Relaxed point defects in Al15MgCu5Li12S25Se7 (P1)

Each is one defect in a periodic cell, named by the atoms that it adds and removes. Nearby atoms may have rearranged, and its site needn't be the most stable one. Unless it was free, the lattice is the bulk crystal's, which may come from another functional.

One Al vacancy (Al14Cu5Li12MgS25Se7, net moment 3 μB), relaxed in r2SCAN:
64
Lattice="6.5805 -2.2206 9.7863 6.5852 -10.0725 -0.0129 13.2144 -7.8241 -9.8248" pbc="T T T"
Li 13.777 -10.278 -7.773
Mg 19.373 -16.767 -6.712
Al 17.047 -11.607 -6.586
Se 15.844 -13.643 -6.031
S 13.851 -8.74 -5.988
Al 13.574 -13.284 -5.363
S 16.9 -10.276 -4.758
Se 19.287 -15.175 -4.743
Li 12.628 -9.807 -4.29
Li 16.971 -14.807 -4.063
S 13.582 -11.947 -3.515
S 9.342 -6.91 -3.522
Cu 15.819 -11.412 -2.955
Li 20.541 -16.277 -2.875
Cu 7.226 -6.33 -2.88
Se 12.611 -8.317 -2.251
S 17.095 -13.264 -2.167
S 3.933 -3.344 -2.093
Li 23.626 -18.06 -1.848
Al 12.674 -12.906 -1.654
Al 19.318 -12.825 -1.703
Al 10.375 -7.823 -1.68
S 15.769 -9.94 -1.201
S 7.294 -4.708 -1.159
S 9.349 -9.714 -1.096
S 20.387 -14.713 -0.94
Al 16.009 -14.35 -0.495
Al 13.716 -9.498 -0.503
Al 7.214 -9.176 -0.537
Se 19.342 -11.219 0.048
S 10.459 -6.247 -0.006
Se 23.573 -16.416 0.14
S 12.75 -11.466 0.11
Li 16.892 -10.955 0.608
Cu 19.245 -15.985 0.719
Li 10.455 -10.935 0.666
Li 6.147 -5.777 0.795
S 7.17 -7.845 1.233
S 13.559 -7.992 1.333
S 15.914 -13.059 1.367
S 2.852 -2.89 1.431
Cu 22.259 -17.388 1.82
Cu 13.743 -12.419 2.014
Li 9.33 -7.288 1.969
Se 16.848 -9.334 2.549
S 19.047 -14.575 2.673
Se 10.451 -9.461 2.678
S 6.019 -4.251 2.77
Al 16.894 -13.97 3.193
Al 12.663 -8.951 3.246
S 13.709 -10.893 3.779
S 9.229 -5.739 3.872
Al 15.853 -10.475 4.364
Al 9.265 -10.484 4.548
Al 7.078 -5.338 4.504
S 16.884 -12.424 4.851
S 12.799 -7.487 4.997
Li 12.575 -12.016 5.682
Li 10.401 -7.054 5.651
S 9.445 -9.097 6.226
S 7.071 -4.021 6.344
Li 15.965 -13.559 6.857
S 12.811 -10.457 7.472
Al 9.378 -6.515 9.45
